Relaxed structures: Pnma ZrPtGe(001) on Fm-3m Ag(111)

2 cells of ZrPtGe(001) on 7 of Ag(111), with [110] along [2-31]; the film is strained by −0.9% and −4.0% in the plane and +2.4% along its normal. The learned potential PET-MAD placed the film on the substrate, for up to three pairs of terminations. DFT then relaxed up to 6 Å on each side of the interface, with the rest of the substrate held and the rest of the film rigid, and the same atoms of each slab alone.

The strained slab of Pnma ZrPtGe(001) alone (12 Ge, 12 Pt and 12 Zr atoms), relaxed in r2SCAN+rVV10:
36
Lattice="-1.4434 7.5003 0 -5.7737 -5.0002 0 0 0 24" pbc="T T F"
Pt -5.037 -2.964 6.86
Ge -4.193 -0.529 6.857
Pt -2.87 3.286 6.86
Ge -2.028 5.722 6.857
Zr -1.768 0.636 7.51
Zr -5.377 1.887 7.51
Zr -2.829 -2.424 8.547
Zr -6.437 -1.174 8.547
Ge -5.293 -3.705 9.153
Ge -3.128 2.545 9.153
Pt -3.969 0.117 9.439
Pt -1.803 6.368 9.439
Pt -1.534 1.315 10.56
Pt -5.142 2.565 10.56
Ge -2.366 -1.091 10.986
Ge -5.975 0.159 10.987
Zr -4.793 -2.263 11.431
Zr -2.628 3.987 11.431
Zr -3.709 0.867 12.56
Zr -1.544 7.118 12.56
Ge -1.284 2.029 13.01
Ge -4.892 3.278 13.01
Pt -2.618 -1.816 13.419
Pt -6.226 -0.566 13.419
Pt -5.047 -3.003 14.532
Pt -2.882 3.248 14.532
Ge -4.216 -0.591 14.845
Ge -2.051 5.659 14.845
Zr -1.749 0.697 15.48
Zr -5.358 1.947 15.48
Zr -6.468 -1.264 16.483
Zr -4.303 4.987 16.483
Ge -5.279 -3.651 17.145
Pt -3.939 0.176 17.142
Ge -3.113 2.599 17.145
Pt -1.774 6.427 17.142

The interface (35 Ag, 12 Ge, 12 Pt and 12 Zr atoms), relaxed in r2SCAN+rVV10:
71
Lattice="-1.4434 7.5003 0 -5.7737 -5.0002 0 0 0 35.84" pbc="T T F"
Ag -5.772 -3.334 6.767
Ag -4.329 -0.834 6.767
Ag -1.442 -0.834 6.767
Ag -5.772 1.666 6.767
Ag -2.886 1.666 6.767
Ag -4.329 4.166 6.767
Ag -1.442 4.166 6.767
Ag -4.329 -2.504 9.126
Ag -5.773 -0.004 9.126
Ag -2.886 -0.004 9.126
Ag -4.329 2.496 9.126
Ag -1.442 2.496 9.126
Ag -2.886 4.996 9.126
Ag -1.442 7.497 9.126
Ag -5.774 -1.667 11.476
Ag -2.887 -1.667 11.476
Ag -4.33 0.833 11.476
Ag -1.443 0.833 11.476
Ag -5.774 3.333 11.476
Ag -2.887 3.333 11.476
Ag -1.443 5.834 11.476
Ag -4.247 -0.893 13.751
Ag -1.4 -0.891 13.771
Ag -2.901 1.783 13.772
Ag -4.417 4.126 13.844
Ag -5.849 -3.358 13.914
Ag -5.728 1.648 13.868
Ag -1.433 4.181 13.905
Ag -2.623 0.289 15.929
Ag -5.411 -0.17 16.026
Ag -3.248 4.998 16.153
Ag -1.408 7.235 16.192
Ag -4.568 -2.85 16.361
Ag -1.558 2.754 16.485
Ag -4.376 2.362 16.718
Pt -3.455 -1.056 18.05
Pt -1.315 5.192 18.069
Pt -5.864 -2.21 18.886
Pt -3.709 4.065 18.875
Ge -4.941 0.499 19.03
Ge -1.346 -0.759 19.096
Zr -2.521 1.629 19.544
Zr -6.15 2.875 19.544
Zr -3.651 -1.631 20.785
Zr -1.495 4.622 20.79
Ge -6.089 -2.819 21.278
Ge -3.928 3.425 21.263
Pt -4.768 0.988 21.542
Pt -1.156 -0.252 21.584
Pt -2.337 2.192 22.703
Pt -5.939 3.438 22.703
Ge -3.163 -0.191 23.132
Ge -6.76 1.054 23.133
Zr -5.588 -1.375 23.581
Zr -3.422 4.875 23.581
Zr -0.913 0.461 24.734
Zr -4.522 1.711 24.734
Ge -4.249 -3.342 25.107
Ge -2.084 2.909 25.107
Pt -3.392 -0.866 25.598
Pt -1.227 5.385 25.598
Pt -5.826 -2.059 26.51
Pt -3.661 4.191 26.51
Ge -1.359 -0.825 27.278
Ge -4.967 0.426 27.278
Zr -2.537 1.609 27.535
Zr -6.146 2.859 27.535
Zr -3.694 -1.727 28.402
Zr -1.529 4.523 28.402
Ge -6.075 -2.775 29.059
Ge -3.91 3.475 29.059

The strained slab of Pnma ZrPtGe(001) alone (12 Ge, 12 Pt and 12 Zr atoms), relaxed in r2SCAN+rVV10:
36
Lattice="-1.4434 7.5003 0 -5.7737 -5.0002 0 0 0 24" pbc="T T F"
Pt -3.495 -1.183 6.512
Pt -1.33 5.067 6.512
Ge -1.273 -0.603 7.087
Ge -4.882 0.647 7.087
Pt -5.865 -2.193 7.382
Pt -3.7 4.058 7.382
Zr -2.525 1.617 8.028
Zr -6.133 2.867 8.028
Zr -3.642 -1.609 9.128
Zr -1.477 4.641 9.128
Ge -6.091 -2.842 9.735
Ge -3.925 3.408 9.735
Pt -1.176 -0.322 9.842
Pt -4.785 0.928 9.842
Pt -2.332 2.175 11.131
Pt -5.941 3.425 11.131
Ge -3.152 -0.194 11.524
Ge -6.761 1.056 11.524
Zr -5.581 -1.375 11.997
Zr -3.416 4.875 11.997
Zr -0.906 0.462 13.151
Zr -4.515 1.712 13.151
Ge -4.243 -3.342 13.523
Ge -2.077 2.909 13.523
Pt -3.386 -0.865 14.015
Pt -1.22 5.385 14.015
Pt -5.819 -2.059 14.927
Pt -3.654 4.191 14.927
Ge -1.352 -0.824 15.695
Ge -4.961 0.426 15.695
Zr -2.53 1.609 15.951
Zr -6.139 2.859 15.951
Zr -3.687 -1.727 16.819
Zr -1.522 4.523 16.819
Ge -6.069 -2.775 17.476
Ge -3.903 3.475 17.476

The interface (35 Ag, 12 Ge, 12 Pt and 12 Zr atoms), relaxed in r2SCAN+rVV10:
71
Lattice="-1.4434 7.5003 0 -5.7737 -5.0002 0 0 0 35.84" pbc="T T F"
Ag -5.772 -3.334 6.794
Ag -4.329 -0.834 6.794
Ag -1.442 -0.834 6.794
Ag -5.772 1.666 6.794
Ag -2.886 1.666 6.794
Ag -4.329 4.166 6.794
Ag -1.442 4.166 6.794
Ag -4.329 -2.504 9.153
Ag -5.773 -0.004 9.153
Ag -2.886 -0.004 9.153
Ag -4.329 2.496 9.153
Ag -1.442 2.496 9.153
Ag -2.886 4.996 9.153
Ag -1.442 7.497 9.153
Ag -5.774 -1.667 11.503
Ag -2.887 -1.667 11.503
Ag -4.33 0.833 11.503
Ag -1.443 0.833 11.503
Ag -5.774 3.333 11.503
Ag -2.887 3.333 11.503
Ag -1.443 5.834 11.503
Ag -1.44 4.146 13.741
Ag -5.786 -3.342 13.818
Ag -4.267 -0.783 13.771
Ag -5.854 1.706 13.811
Ag -4.333 4.174 13.819
Ag -2.931 1.686 14.006
Ag -1.492 -0.771 14.626
Ag -5.831 -0.063 15.973
Ag -4.181 -2.295 16.065
Ag -2.762 4.282 16.125
Ag -1.206 1.749 16.259
Ag -4.909 2.47 16.335
Ag -3.322 0.115 17.216
Ag -1.825 6.633 17.334
Ge -5.061 -3.601 18.168
Ge -2.888 2.636 18.177
Zr -6.228 -1.155 18.599
Zr -4.083 5.049 18.676
Zr -5.145 1.988 19.6
Zr -1.522 0.777 19.657
Ge -3.966 -0.437 19.992
Ge -1.798 5.806 20.013
Pt -4.809 -2.857 20.616
Pt -2.635 3.394 20.616
Pt -2.37 -1.651 21.59
Pt -5.971 -0.41 21.598
Ge -1.056 2.133 22.041
Ge -4.666 3.376 22.012
Zr -3.492 0.935 22.427
Zr -7.097 2.187 22.43
Zr -4.548 -2.13 23.578
Zr -2.391 4.124 23.578
Ge -2.12 -0.944 24.059
Ge -5.729 0.306 24.059
Pt -1.295 1.436 24.427
Pt -4.904 2.686 24.427
Pt -3.762 0.15 25.712
Pt -1.597 6.4 25.712
Ge -5.08 -3.653 25.838
Ge -2.915 2.598 25.838
Zr -6.24 -1.159 26.43
Zr -4.075 5.091 26.43
Zr -1.511 0.813 27.566
Zr -5.12 2.063 27.566
Pt -4.849 -2.989 28.185
Pt -2.684 3.261 28.185
Ge -3.877 -0.182 28.423
Ge -1.712 6.068 28.423
Pt -2.478 -1.976 29.06
Pt -6.087 -0.726 29.06

The strained slab of Pnma ZrPtGe(001) alone (12 Ge, 12 Pt and 12 Zr atoms), relaxed in r2SCAN+rVV10:
36
Lattice="-1.4434 7.5003 0 -5.7737 -5.0002 0 0 0 24" pbc="T T F"
Ge -5.085 -3.603 6.556
Ge -2.92 2.647 6.556
Zr -6.297 -1.268 7.13
Zr -4.132 4.982 7.13
Zr -1.536 0.806 8.061
Zr -5.145 2.056 8.061
Ge -3.979 -0.411 8.317
Ge -1.814 5.839 8.317
Pt -4.823 -2.848 9.053
Pt -2.658 3.402 9.053
Pt -2.384 -1.641 9.997
Pt -5.993 -0.391 9.997
Ge -1.074 2.14 10.465
Ge -4.683 3.39 10.465
Zr -3.515 0.928 10.807
Zr -7.123 2.178 10.807
Zr -4.571 -2.12 11.995
Zr -2.406 4.13 11.995
Ge -2.14 -0.939 12.476
Ge -5.749 0.311 12.476
Pt -1.315 1.442 12.844
Pt -4.924 2.692 12.844
Pt -3.782 0.155 14.128
Pt -1.616 6.406 14.128
Ge -5.1 -3.647 14.255
Ge -2.935 2.603 14.255
Zr -6.26 -1.154 14.847
Zr -4.095 5.097 14.847
Zr -1.531 0.818 15.983
Zr -5.139 2.068 15.983
Pt -4.869 -2.984 16.602
Pt -2.704 3.267 16.602
Ge -3.897 -0.176 16.84
Ge -1.732 6.074 16.84
Pt -2.498 -1.97 17.477
Pt -6.107 -0.72 17.477
